Relaxed point defects in ZnBeSe2 (Pmc21)

Each is one defect in a periodic cell, named by the atoms that it adds and removes. Nearby atoms may have rearranged, and its site needn't be the most stable one. Unless it was free, the lattice is the bulk crystal's, which may come from another functional.

Zn in place of one Se atom (Be12Se23Zn13, charge -4), relaxed in r2SCAN:
48
Lattice="3.8023 -6.6414 6.2894 3.8023 -6.6414 -6.2894 7.6046 6.6414 0" pbc="T T T"
Se 5.735 -7.671 -3.924
Zn 3.793 -5.096 -3.868
Se 9.383 -1.076 -3.942
Se 7.661 -4.61 -3.74
Zn 3.736 -2.752 -3.738
Be 9.57 -5.55 -3.069
Zn 7.465 -2.268 -3.098
Zn 11.383 -2.13 -3.068
Be 5.752 -5.623 -3.014
Be 9.44 1.019 -3.041
Zn 3.818 -4.161 -1.733
Se 7.625 -8.599 -0.777
Se 5.717 -5.61 -0.751
Se 9.55 -5.573 -0.812
Se 13.361 -5.629 -0.838
Se 9.486 0.967 -0.761
Se 5.711 1.051 -0.809
Se 11.404 -8.732 -0.596
Se 7.576 -2.093 -0.622
Se 11.407 -2.081 -0.608
Se 7.619 4.581 -0.594
Se 3.803 -1.98 -0.479
Be 13.308 -7.653 0.093
Be 5.723 -7.626 0.073
Be 9.494 -7.629 0.057
Zn 7.585 -4.433 0.107
Zn 11.499 -4.432 0.113
Be 1.964 -0.976 0.104
Be 5.65 -1.024 0.082
Be 9.478 -1.042 0.09
Zn 3.742 2.163 0.113
Zn 7.658 2.221 0.099
Zn 7.667 -10.811 0.333
Se 5.728 -7.625 2.303
Se 9.438 -7.583 2.287
Se 5.739 -0.958 2.346
Se 3.823 -4.629 2.406
Se 9.52 -1.021 2.353
Se 7.569 -4.515 2.549
Se 11.335 -4.544 2.549
Se 7.653 2.13 2.546
Zn 3.802 -2.349 3.07
Be 5.634 -5.586 3.2
Be 9.455 -5.562 3.202
Zn 11.489 -2.208 3.233
Be 9.594 1.076 3.218
Zn 7.605 -2.187 3.257
Se 5.653 -5.589 5.433

Zn in place of one Se atom (Be12Se23Zn13, charge +1, atomic moments summing to 0.5 μB), loosely relaxed in r2SCAN:
48
Lattice="3.8023 -6.6414 6.2894 3.8023 -6.6414 -6.2894 7.6046 6.6414 0" pbc="T T T"
Se 5.662 -7.668 -4.032
Se 9.35 -1.027 -4.021
Se 3.801 -4.596 -3.838
Se 7.557 -4.546 -3.844
Be 5.691 -5.632 -3.151
Be 9.505 -5.537 -3.219
Zn 11.333 -2.194 -3.125
Be 9.484 1.023 -3.13
Zn 3.953 -2.322 -3.004
Zn 7.432 -2.273 -3.008
Se 9.504 -5.565 -0.988
Se 5.715 -5.668 -0.895
Se 13.312 -5.649 -0.885
Se 5.704 1.004 -0.852
Se 9.516 0.992 -0.894
Se 7.621 -8.759 -0.71
Se 11.399 -8.738 -0.727
Se 11.421 -2.081 -0.678
Se 7.592 4.547 -0.679
Se 3.806 -2.125 -0.616
Se 7.597 -2.098 -0.617
Be 9.502 -7.628 -0.35
Zn 7.628 -11.109 0.006
Be 5.739 -7.706 0.002
Be 13.28 -7.694 0.003
Zn 3.821 -4.481 0.043
Zn 7.6 -4.455 0.003
Zn 11.414 -4.421 -0.03
Be 1.885 -1.071 0.013
Be 5.694 -1.081 0.033
Be 9.528 -1.044 0.002
Zn 3.767 2.216 0.017
Zn 7.643 2.217 0.024
Zn 9.476 -7.6 1.983
Se 9.557 -0.978 2.248
Se 5.864 -7.683 2.27
Se 5.689 -0.981 2.26
Se 11.407 -4.537 2.436
Se 7.616 2.113 2.445
Se 3.834 -4.582 2.472
Se 7.627 -4.557 2.454
Zn 3.775 -2.231 3.123
Zn 7.637 -2.154 3.113
Be 5.728 -5.628 3.158
Zn 11.475 -2.151 3.174
Be 9.517 1.065 3.152
Be 9.524 -5.178 3.324
Se 5.717 -5.678 5.391

Zn in place of one Se atom (Be12Se23Zn13, charge +3, atomic moments summing to 0.5 μB), relaxed in r2SCAN:
48
Lattice="3.8023 -6.6414 6.2894 3.8023 -6.6414 -6.2894 7.6046 6.6414 0" pbc="T T T"
Se 9.455 -0.973 -4.061
Se 5.689 -7.634 -4.027
Se 3.805 -4.599 -3.849
Se 7.586 -4.582 -3.837
Be 9.515 -5.592 -3.208
Be 5.699 -5.609 -3.124
Zn 11.392 -2.188 -3.137
Be 9.501 1.035 -3.099
Zn 7.938 -2.407 -2.997
Zn 3.5 -2.461 -2.938
Se 13.32 -5.657 -0.89
Se 5.696 -5.642 -0.888
Se 9.512 -5.631 -0.884
Se 5.727 1.007 -0.861
Se 9.518 0.995 -0.88
Se 7.601 -8.759 -0.678
Se 11.438 -8.78 -0.704
Se 7.615 -2.071 -0.672
Se 11.394 -2.111 -0.695
Se 7.615 4.537 -0.663
Se 3.804 -2.099 -0.636
Be 9.545 -7.758 -0.479
Be 5.651 -7.697 -0.08
Zn 7.621 -11.129 0.008
Be 13.321 -7.69 -0.021
Zn 7.57 -4.394 -0.047
Zn 11.459 -4.431 0.005
Be 1.888 -1.051 0.022
Be 5.706 -1.06 -0.027
Be 9.542 -1.036 0.002
Zn 3.796 2.173 0.025
Zn 3.797 -4.454 0.056
Zn 7.652 2.206 0.059
Zn 8.216 -6.99 1.559
Se 5.765 -7.601 2.224
Se 5.724 -1.007 2.229
Se 9.58 -0.96 2.243
Se 7.619 -4.568 2.447
Se 11.426 -4.549 2.448
Se 3.806 -4.533 2.488
Se 7.601 2.104 2.481
Zn 3.799 -2.194 3.094
Zn 7.672 -2.082 3.142
Be 5.661 -5.55 3.209
Zn 11.36 -2.232 3.227
Be 9.508 1.083 3.164
Be 9.552 -5.154 3.345
Se 5.719 -5.662 5.41

Zn in place of one Se atom (Be12Se23Zn13, charge -1, atomic moments summing to 0.5 μB), relaxed in r2SCAN:
48
Lattice="3.8023 -6.6414 6.2894 3.8023 -6.6414 -6.2894 7.6046 6.6414 0" pbc="T T T"
Se 5.606 -7.708 -4.037
Se 9.183 -1.063 -4.006
Se 7.545 -4.599 -3.864
Se 3.744 -4.654 -3.838
Be 5.663 -5.664 -3.187
Be 9.476 -5.528 -3.221
Be 9.416 1.002 -3.169
Zn 11.205 -2.16 -3.139
Zn 4.403 -2.381 -3.021
Zn 6.925 -2.344 -3.033
Se 9.487 -5.574 -1.007
Se 5.708 -5.662 -0.91
Se 13.283 -5.634 -0.884
Se 5.678 1.023 -0.885
Se 9.487 1.003 -0.901
Se 7.6 -8.758 -0.75
Se 11.374 -8.728 -0.747
Se 11.405 -2.063 -0.679
Se 7.561 4.572 -0.686
Se 3.777 -2.113 -0.626
Se 7.58 -2.085 -0.635
Be 9.483 -7.635 -0.21
Zn 7.605 -11.088 0.025
Be 5.751 -7.694 0.023
Be 13.223 -7.688 0.027
Zn 3.806 -4.459 0.019
Zn 7.602 -4.434 0.018
Zn 11.371 -4.414 0.006
Be 1.862 -1.068 0.005
Be 5.676 -1.051 0.024
Be 9.495 -1.039 0.002
Zn 3.771 2.229 0.008
Zn 7.586 2.225 0.004
Zn 9.452 -7.264 1.985
Se 6 -7.667 2.275
Se 5.666 -0.956 2.257
Se 9.571 -0.962 2.25
Se 7.598 2.129 2.437
Se 3.828 -4.591 2.457
Se 7.595 -4.447 2.46
Se 11.41 -4.43 2.455
Be 5.767 -5.614 3.125
Zn 3.756 -2.233 3.11
Zn 7.615 -2.122 3.116
Zn 11.583 -2.095 3.142
Be 9.504 1.073 3.146
Be 9.501 -5.359 3.183
Se 5.695 -5.664 5.382

Zn in place of one Se atom (Be12Se23Zn13, charge -3, atomic moments summing to 0.5 μB), relaxed in r2SCAN:
48
Lattice="3.8023 -6.6414 6.2894 3.8023 -6.6414 -6.2894 7.6046 6.6414 0" pbc="T T T"
Se 5.753 -7.726 -3.96
Se 9.444 -1.024 -3.953
Zn 3.881 -5.015 -3.854
Se 7.645 -4.59 -3.743
Be 9.56 -5.558 -3.069
Zn 7.512 -2.234 -3.086
Zn 11.397 -2.154 -3.057
Be 5.798 -5.735 -3.027
Be 9.436 1.008 -2.962
Zn 3.718 -4.17 -1.642
Se 7.618 -8.594 -0.77
Se 5.701 -5.591 -0.797
Se 9.542 -5.588 -0.813
Se 13.364 -5.615 -0.842
Se 5.704 1.039 -0.817
Se 9.467 0.962 -0.738
Se 11.415 -8.726 -0.589
Se 7.591 -2.096 -0.618
Se 11.409 -2.087 -0.606
Se 3.821 -1.956 -0.554
Se 7.63 4.567 -0.598
Be 5.701 -7.609 0.044
Be 9.496 -7.643 0.065
Be 13.324 -7.643 0.069
Zn 7.581 -4.437 0.101
Zn 11.484 -4.44 0.097
Be 9.492 -1.069 0.102
Be 1.968 -0.982 0.071
Be 5.673 -1.029 0.083
Zn 3.75 2.17 0.105
Zn 7.614 2.221 0.116
Zn 7.616 -10.811 0.293
Se 9.42 -7.651 2.307
Se 5.68 -7.578 2.273
Se 5.74 -0.967 2.346
Se 9.527 -1.024 2.35
Se 3.834 -4.615 2.398
Se 11.376 -4.557 2.546
Se 7.594 -4.521 2.545
Zn 7.393 -9.314 2.601
Se 7.648 2.126 2.554
Zn 3.826 -2.354 3.089
Be 5.647 -5.554 3.212
Be 9.467 -5.603 3.203
Zn 11.481 -2.208 3.236
Be 9.607 1.084 3.206
Zn 7.613 -2.19 3.263
Se 5.647 -5.574 5.443

Be in place of one Se atom (Be13Se23Zn12, charge +2), relaxed in r2SCAN:
48
Lattice="3.8023 -6.6414 6.2894 3.8023 -6.6414 -6.2894 7.6046 6.6414 0" pbc="T T T"
Be 3.791 -6.249 -4.288
Se 5.63 -7.53 -4.074
Se 9.565 -0.918 -4.093
Se 7.713 -4.458 -3.884
Be 6.135 -5.661 -3.05
Be 9.56 -5.562 -3.141
Be 9.212 1.048 -3.133
Zn 11.401 -2.288 -3.045
Zn 7.519 -2.219 -3.015
Zn 3.801 -1.666 -3.022
Se 9.525 1.032 -0.971
Se 5.738 -5.616 -0.929
Se 9.494 -5.639 -0.911
Se 13.347 -5.589 -0.904
Se 5.716 1.017 -0.905
Se 11.402 -8.717 -0.706
Se 3.803 -2.065 -0.694
Se 11.408 -2.078 -0.666
Se 7.604 4.572 -0.699
Se 7.611 -2.062 -0.642
Se 7.597 -8.825 -0.539
Be 13.284 -7.647 -0.131
Be 1.894 -0.986 -0.112
Zn 3.79 2.218 -0.066
Be 5.718 -7.683 -0.03
Be 9.504 -7.688 -0.036
Zn 11.412 -4.455 -0.034
Zn 3.809 -4.416 -0.042
Zn 7.64 -4.409 0.043
Be 5.696 -1.012 0.009
Be 9.519 -1.013 -0.018
Zn 7.619 2.233 -0.024
Zn 7.569 -11.149 0.504
Se 5.649 -7.551 2.219
Se 9.585 -7.574 2.222
Se 9.48 -0.932 2.23
Se 5.637 -0.963 2.263
Se 3.776 -4.496 2.398
Se 11.346 -4.446 2.414
Se 7.639 2.108 2.423
Se 7.579 -4.505 2.469
Be 5.662 -5.502 3.141
Be 9.492 -5.515 3.146
Zn 7.584 -2.151 3.142
Be 9.52 1.097 3.146
Zn 11.368 -2.12 3.164
Zn 3.949 -2.309 3.343
Se 5.648 -5.576 5.395

Be in place of one Se atom (Be13Se23Zn12, charge +4), relaxed in r2SCAN:
48
Lattice="3.8023 -6.6414 6.2894 3.8023 -6.6414 -6.2894 7.6046 6.6414 0" pbc="T T T"
Se 5.676 -7.576 -4.11
Se 9.529 -0.944 -4.11
Se 7.7 -4.476 -3.937
Be 9.553 -5.546 -3.224
Zn 7.609 -2.186 -3.17
Zn 11.41 -2.201 -3.215
Be 6.244 -5.79 -3.125
Zn 3.824 -1.61 -3.068
Be 8.982 0.841 -3.107
Be 11.405 -0.008 -1.205
Se 5.686 -5.623 -0.998
Se 9.449 -5.63 -0.979
Se 13.292 -5.642 -0.976
Se 5.746 1.024 -0.969
Se 9.527 1.023 -0.984
Se 7.569 -2.072 -0.755
Se 7.631 -8.677 -0.743
Se 11.423 -8.701 -0.736
Se 11.397 -2.085 -0.734
Se 3.806 -1.979 -0.742
Se 7.622 4.605 -0.729
Zn 7.619 -11.016 -0.58
Be 9.544 -7.672 -0.078
Be 13.309 -7.682 -0.087
Be 1.881 -0.987 -0.066
Zn 3.841 2.253 -0.093
Be 5.784 -7.735 -0.007
Zn 11.378 -4.657 0.007
Zn 3.82 -4.204 0.02
Be 9.394 -1.085 0.015
Be 5.725 -0.983 -0.021
Zn 7.434 2.356 0.05
Zn 7.775 -4.302 0.091
Se 5.645 -7.588 2.177
Se 9.583 -7.572 2.157
Se 9.478 -0.956 2.2
Se 5.713 -0.937 2.192
Se 3.787 -4.485 2.397
Se 7.588 -4.497 2.443
Se 11.344 -4.437 2.387
Se 7.629 2.139 2.418
Be 9.493 1.083 3.05
Be 5.692 -5.525 3.051
Be 9.485 -5.524 3.079
Zn 7.577 -2.151 3.138
Zn 3.83 -2.131 3.071
Zn 11.363 -2.108 3.153
Se 5.755 -5.617 5.315

Be in place of one Se atom (Be13Se23Zn12, charge -2), relaxed in r2SCAN:
48
Lattice="3.8023 -6.6414 6.2894 3.8023 -6.6414 -6.2894 7.6046 6.6414 0" pbc="T T T"
Se 5.635 -7.717 -4.023
Se 9.277 -1.11 -4.024
Se 7.544 -4.671 -3.865
Se 3.743 -4.573 -3.784
Zn 6.917 -2.394 -3.271
Be 5.6 -5.657 -3.183
Be 9.488 -5.562 -3.208
Be 9.48 0.966 -3.21
Zn 11.256 -2.195 -3.118
Zn 4.608 -1.322 -2.848
Se 9.494 -5.62 -1.012
Se 5.712 -5.688 -0.899
Se 13.31 -5.659 -0.878
Se 9.496 0.959 -0.914
Se 5.694 1.019 -0.828
Se 7.677 -8.752 -0.677
Se 7.607 -2.118 -0.687
Se 11.439 -2.124 -0.656
Se 7.625 4.537 -0.693
Se 3.827 -2.077 -0.631
Be 5.784 -7.721 0.043
Be 13.29 -7.727 0.02
Be 9.636 -7.636 -0.049
Zn 3.804 -4.458 -0.043
Zn 7.623 -4.451 -0.005
Zn 11.355 -4.493 0.03
Be 1.91 -1.061 0.015
Be 9.505 -1.092 -0.007
Zn 3.777 2.227 0.018
Zn 7.625 2.204 0.016
Zn 7.603 -11.085 0.115
Be 5.738 -1.063 0.069
Be 9.786 -7.32 1.964
Se 9.593 -0.998 2.243
Se 5.929 -7.685 2.292
Se 5.703 -0.992 2.287
Se 3.792 -4.564 2.427
Se 7.512 -4.478 2.44
Se 11.299 -4.625 2.473
Se 7.619 2.093 2.45
Be 5.679 -5.623 3.109
Zn 7.654 -2.172 3.103
Zn 11.555 -2.229 3.122
Be 9.25 -5.631 3.19
Zn 3.784 -2.223 3.19
Be 9.519 1.044 3.152
Se 5.685 -5.655 5.39
Se 7.657 -2.116 5.504

Be in place of one Se atom (Be13Se23Zn12, charge -4), loosely relaxed in r2SCAN:
48
Lattice="3.8023 -6.6414 6.2894 3.8023 -6.6414 -6.2894 7.6046 6.6414 0" pbc="T T T"
Se 5.703 -7.628 -4.048
Se 9.419 -1.057 -4.027
Se 3.781 -4.576 -3.813
Se 7.577 -4.442 -3.804
Be 5.726 -5.55 -3.195
Be 9.437 -5.488 -3.203
Zn 4.354 -2.041 -3.192
Zn 6.899 -1.654 -3.2
Be 9.52 1.001 -3.22
Zn 11.358 -2.124 -3.129
Se 9.51 -5.644 -0.994
Se 5.725 -5.666 -0.905
Se 13.314 -5.653 -0.886
Se 9.506 0.964 -0.908
Se 11.429 -8.743 -0.75
Se 5.701 0.99 -0.807
Se 7.592 -8.768 -0.749
Se 11.398 -2.117 -0.665
Se 7.609 4.55 -0.689
Se 3.787 -2.133 -0.636
Se 7.597 -2.121 -0.641
Be 5.71 -7.71 0.028
Be 9.529 -7.706 0.011
Be 13.29 -7.714 0.032
Zn 3.813 -4.465 0.009
Be 1.923 -1.069 0.002
Be 9.456 -1.083 0.027
Zn 7.61 2.202 0.02
Zn 7.622 -11.071 0.059
Zn 7.665 -4.464 0.068
Zn 11.356 -4.5 0.062
Be 5.701 -1.084 0.06
Zn 3.805 2.245 0.089
Be 9.267 -7.313 1.951
Se 5.749 -7.668 2.249
Se 9.456 -0.998 2.268
Se 5.646 -0.923 2.275
Se 3.829 -4.593 2.457
Se 7.682 -4.612 2.489
Se 11.425 -4.514 2.494
Se 7.634 2.141 2.458
Be 5.78 -5.635 3.099
Zn 7.491 -2.288 3.102
Zn 3.778 -2.235 3.134
Zn 11.451 -2.163 3.108
Be 9.507 1.039 3.144
Be 9.637 -5.851 3.244
Se 5.723 -5.652 5.388

Be in place of one Se atom (Be13Se23Zn12, charge +3, atomic moments summing to 0.5 μB), loosely relaxed in r2SCAN:
48
Lattice="3.8023 -6.6414 6.2894 3.8023 -6.6414 -6.2894 7.6046 6.6414 0" pbc="T T T"
Be 3.816 -6.529 -4.827
Se 5.65 -7.523 -4.075
Se 9.571 -0.837 -4.071
Se 7.717 -4.47 -3.874
Be 9.573 -5.543 -3.106
Be 6.236 -5.734 -2.985
Zn 7.462 -2.265 -2.987
Zn 11.393 -2.231 -3.002
Zn 3.821 -1.592 -2.994
Be 8.987 0.954 -2.962
Se 5.75 -5.633 -0.904
Se 9.498 -5.639 -0.884
Se 13.279 -5.595 -0.911
Se 5.726 1.017 -0.888
Se 9.485 1.048 -0.885
Se 11.386 -8.721 -0.703
Se 3.839 -2.08 -0.687
Se 7.609 -8.791 -0.586
Se 7.614 -2.061 -0.632
Se 11.393 -2.054 -0.63
Se 7.596 4.621 -0.629
Be 13.22 -7.644 -0.101
Be 1.963 -1.02 -0.094
Zn 7.621 -11.147 0.041
Be 5.705 -7.695 -0.016
Be 9.516 -7.681 -0.015
Zn 3.827 -4.418 -0.046
Zn 11.377 -4.408 0.005
Be 5.717 -1.009 0.032
Be 9.504 -1.007 0.026
Zn 3.838 2.24 -0.041
Zn 7.644 -4.406 0.055
Zn 7.581 2.256 0.057
Se 5.648 -7.585 2.226
Se 9.605 -7.55 2.239
Se 5.663 -0.934 2.275
Se 9.475 -0.923 2.26
Se 3.78 -4.511 2.403
Se 7.577 -4.502 2.473
Se 11.327 -4.406 2.454
Se 7.62 2.158 2.471
Be 5.673 -5.525 3.089
Zn 7.588 -2.155 3.143
Be 9.5 1.114 3.122
Be 9.478 -5.486 3.166
Zn 11.351 -2.082 3.214
Zn 3.997 -2.311 3.292
Se 5.743 -5.619 5.358

Be in place of one Se atom (Be13Se23Zn12, charge +1, atomic moments summing to 0.5 μB), relaxed in r2SCAN:
48
Lattice="3.8023 -6.6414 6.2894 3.8023 -6.6414 -6.2894 7.6046 6.6414 0" pbc="T T T"
Se 5.635 -7.512 -4.092
Be 3.802 -6.053 -4.098
Se 9.572 -0.893 -4.115
Se 7.626 -4.462 -3.859
Be 9.508 -5.546 -3.147
Zn 7.581 -2.165 -3.067
Zn 11.402 -2.224 -3.088
Be 9.405 1.083 -3.058
Be 5.898 -5.575 -3.043
Zn 3.81 -1.739 -3.037
Se 13.332 -5.612 -0.952
Se 5.74 -5.631 -0.881
Se 9.502 -5.648 -0.91
Se 5.71 1.006 -0.908
Se 9.488 1.019 -0.881
Se 11.396 -8.721 -0.704
Se 3.803 -2.09 -0.7
Se 7.608 -2.068 -0.668
Se 11.407 -2.092 -0.681
Se 7.601 4.566 -0.712
Se 7.595 -8.853 -0.569
Be 13.292 -7.646 -0.118
Be 1.884 -0.992 -0.096
Be 5.731 -7.712 -0.031
Be 9.48 -7.704 -0.043
Zn 11.434 -4.469 -0.019
Zn 3.803 -4.443 -0.026
Zn 7.649 -4.412 0.026
Be 5.695 -1.027 0.001
Be 9.512 -1.036 -0.004
Zn 3.79 2.211 -0.042
Zn 7.581 2.239 0.008
Zn 7.617 -11.266 0.421
Se 5.663 -7.575 2.212
Se 9.573 -7.569 2.219
Se 9.491 -0.951 2.233
Se 5.647 -0.955 2.258
Se 3.776 -4.477 2.415
Se 7.613 -4.497 2.448
Se 11.435 -4.483 2.437
Se 7.598 2.13 2.437
Be 5.688 -5.51 3.107
Be 9.531 -5.508 3.137
Zn 7.586 -2.154 3.145
Be 9.498 1.097 3.121
Zn 11.385 -2.154 3.15
Zn 3.865 -2.227 3.306
Se 5.701 -5.612 5.328

Be in place of one Se atom (Be13Se23Zn12, charge -1, atomic moments summing to 0.5 μB), relaxed in r2SCAN:
48
Lattice="3.8023 -6.6414 6.2894 3.8023 -6.6414 -6.2894 7.6046 6.6414 0" pbc="T T T"
Se 5.716 -7.683 -4.05
Se 9.493 -1.138 -4.038
Se 7.521 -4.557 -3.803
Se 3.747 -4.531 -3.77
Zn 7.197 -2.151 -3.402
Be 5.604 -5.62 -3.173
Be 9.451 -5.561 -3.175
Be 9.538 0.921 -3.194
Zn 11.427 -2.241 -3.118
Zn 4.447 -1.155 -3.048
Se 5.694 -5.712 -0.895
Se 9.469 -5.661 -0.934
Se 13.331 -5.7 -0.891
Se 9.503 0.935 -0.917
Se 5.663 1.037 -0.764
Se 11.45 -8.769 -0.719
Se 11.443 -2.16 -0.655
Se 3.865 -2.083 -0.749
Se 7.59 -2.102 -0.748
Se 7.654 4.485 -0.727
Se 7.673 -8.786 -0.636
Zn 3.802 -4.449 -0.059
Be 13.35 -7.755 0.01
Be 5.758 -7.739 0.042
Be 9.604 -7.712 -0.003
Zn 11.384 -4.524 -0.006
Zn 7.577 -4.419 -0.023
Be 1.959 -1.089 -0.029
Be 5.721 -1.077 0.035
Be 9.493 -1.12 -0.03
Zn 7.644 2.173 0.031
Zn 7.608 -11.136 0.131
Zn 3.723 2.203 0.079
Be 9.939 -7.027 2.072
Se 9.553 -1.062 2.239
Se 5.833 -7.702 2.285
Se 5.679 -0.97 2.266
Se 11.224 -4.874 2.438
Se 3.751 -4.549 2.421
Se 7.44 -4.437 2.444
Se 7.61 2.053 2.469
Be 5.614 -5.61 3.106
Zn 11.477 -2.295 3.118
Be 9.507 1.006 3.14
Zn 3.811 -2.217 3.204
Zn 7.581 -2.144 3.152
Be 9.108 -5.555 3.35
Se 5.673 -5.676 5.38

Be in place of one Se atom (Be13Se23Zn12, charge -3, atomic moments summing to 0.5 μB), loosely relaxed in r2SCAN:
48
Lattice="3.8023 -6.6414 6.2894 3.8023 -6.6414 -6.2894 7.6046 6.6414 0" pbc="T T T"
Se 5.672 -7.669 -4.054
Se 9.347 -1.049 -4.017
Se 3.798 -4.654 -3.852
Se 7.563 -4.467 -3.797
Zn 4.425 -2.287 -3.283
Be 5.748 -5.606 -3.188
Be 9.431 -5.518 -3.209
Be 9.506 1.002 -3.2
Zn 11.301 -2.137 -3.135
Zn 6.863 -1.498 -2.997
Se 9.5 -5.628 -0.996
Se 5.719 -5.679 -0.899
Se 13.292 -5.655 -0.889
Se 9.503 0.98 -0.902
Se 7.578 -8.784 -0.761
Se 5.697 1.018 -0.812
Se 11.373 -8.73 -0.721
Se 3.797 -2.128 -0.673
Se 11.388 -2.104 -0.669
Se 7.585 4.556 -0.691
Se 7.581 -2.093 -0.626
Zn 7.623 -11.102 0.013
Be 5.719 -7.722 0.024
Be 9.443 -7.662 -0.002
Be 13.249 -7.712 0.031
Zn 7.64 -4.461 0.037
Zn 11.351 -4.477 0.042
Zn 3.816 -4.449 -0.002
Be 1.916 -1.088 -0.01
Be 9.467 -1.063 0.023
Zn 7.608 2.214 0.029
Be 5.68 -1.062 0.064
Zn 3.789 2.245 0.099
Be 9.244 -7.319 1.987
Se 5.854 -7.686 2.255
Se 5.661 -0.973 2.287
Se 9.505 -0.985 2.266
Se 3.853 -4.607 2.442
Se 7.701 -4.584 2.472
Se 11.459 -4.471 2.481
Se 7.625 2.132 2.463
Be 5.81 -5.645 3.107
Zn 3.759 -2.256 3.122
Zn 7.57 -2.251 3.139
Zn 11.507 -2.124 3.118
Be 9.517 1.052 3.145
Be 9.711 -5.732 3.219
Se 5.733 -5.667 5.384

Se in place of one Zn atom (Be24Se49Zn23, charge +2), relaxed in r2SCAN:
96
Lattice="11.4069 -6.6414 0 11.4069 6.6414 0 0 -6.6414 12.5788" pbc="T T T"
Be 5.689 -1.052 0.022
Be 9.433 -1.025 0.025
Be 13.392 -1.024 0.027
Be 17.134 -1.05 0.02
Zn 7.599 2.193 0.027
Zn 11.411 2.168 0.035
Zn 15.223 2.193 0.026
Zn 7.529 -4.376 0.073
Zn 15.31 -4.374 0.078
Be 9.52 5.479 0.052
Be 13.302 5.479 0.055
Se 9.49 -0.978 2.25
Se 1.904 -1.009 2.27
Se 5.706 -0.991 2.258
Se 13.336 -0.978 2.253
Se 17.122 -0.99 2.257
Se 20.918 -1.007 2.267
Se 7.595 -4.534 2.48
Se 15.232 -4.533 2.485
Se 7.611 2.101 2.459
Se 11.41 2.099 2.464
Se 15.213 2.1 2.458
Se 11.412 -4.547 2.612
Be 9.43 -5.627 3.172
Be 13.393 -5.625 3.169
Zn 3.819 -2.209 3.176
Zn 7.599 -2.185 3.189
Zn 15.23 -2.181 3.193
Zn 19.006 -2.209 3.176
Zn 11.411 -2.089 3.184
Be 5.729 1.051 3.158
Be 9.508 1.075 3.151
Be 13.314 1.076 3.151
Be 17.098 1.052 3.156
Zn 11.408 4.43 3.192
Se 5.707 -5.66 5.397
Se 9.505 -5.658 5.401
Se 13.318 -5.657 5.398
Se 17.118 -5.66 5.398
Se 9.505 0.983 5.396
Se 13.317 0.984 5.396
Se 11.412 -8.751 5.62
Se 3.814 -2.113 5.604
Se 7.603 -2.102 5.615
Se 11.412 -2.103 5.61
Se 15.217 -2.104 5.617
Se 19.006 -2.11 5.605
Be 9.5 -7.721 6.27
Be 13.323 -7.719 6.271
Zn 3.809 -4.456 6.298
Zn 11.41 -4.45 6.307
Zn 19.013 -4.453 6.297
Zn 7.6 -4.446 6.309
Zn 15.223 -4.448 6.31
Be 5.705 -1.062 6.294
Be 9.501 -1.064 6.277
Be 13.322 -1.062 6.279
Be 17.115 -1.061 6.294
Zn 11.41 2.182 6.281
Se 5.705 -7.621 8.545
Se 9.492 -7.609 8.517
Se 13.327 -7.61 8.519
Se 17.119 -7.62 8.545
Se 9.511 -0.993 8.532
Se 13.307 -0.992 8.535
Se 11.41 -11.166 8.75
Se 3.803 -4.531 8.748
Se 11.411 -4.536 8.745
Se 19.019 -4.532 8.746
Se 7.61 -4.533 8.751
Se 15.212 -4.533 8.752
Zn 11.408 -8.801 9.344
Be 1.903 -5.572 9.333
Be 20.917 -5.575 9.335
Zn 7.606 -8.825 9.433
Zn 15.215 -8.823 9.432
Be 5.708 -5.571 9.416
Be 9.508 -5.569 9.422
Be 13.315 -5.569 9.422
Be 17.115 -5.571 9.418
Zn 7.605 -2.188 9.442
Zn 11.408 -2.197 9.446
Zn 15.216 -2.189 9.441
Se 2.021 -5.714 11.66
Se 5.697 -5.653 11.675
Se 20.805 -5.723 11.655
Se 9.502 -5.649 11.679
Se 13.321 -5.649 11.68
Se 17.131 -5.65 11.677
Se 11.414 -8.573 11.821
Se 7.586 -8.722 11.879
Se 15.238 -8.721 11.879
Se 7.612 -2.105 11.892
Se 11.412 -2.129 11.896
Se 15.209 -2.104 11.891
Se 11.412 -11.133 12.567
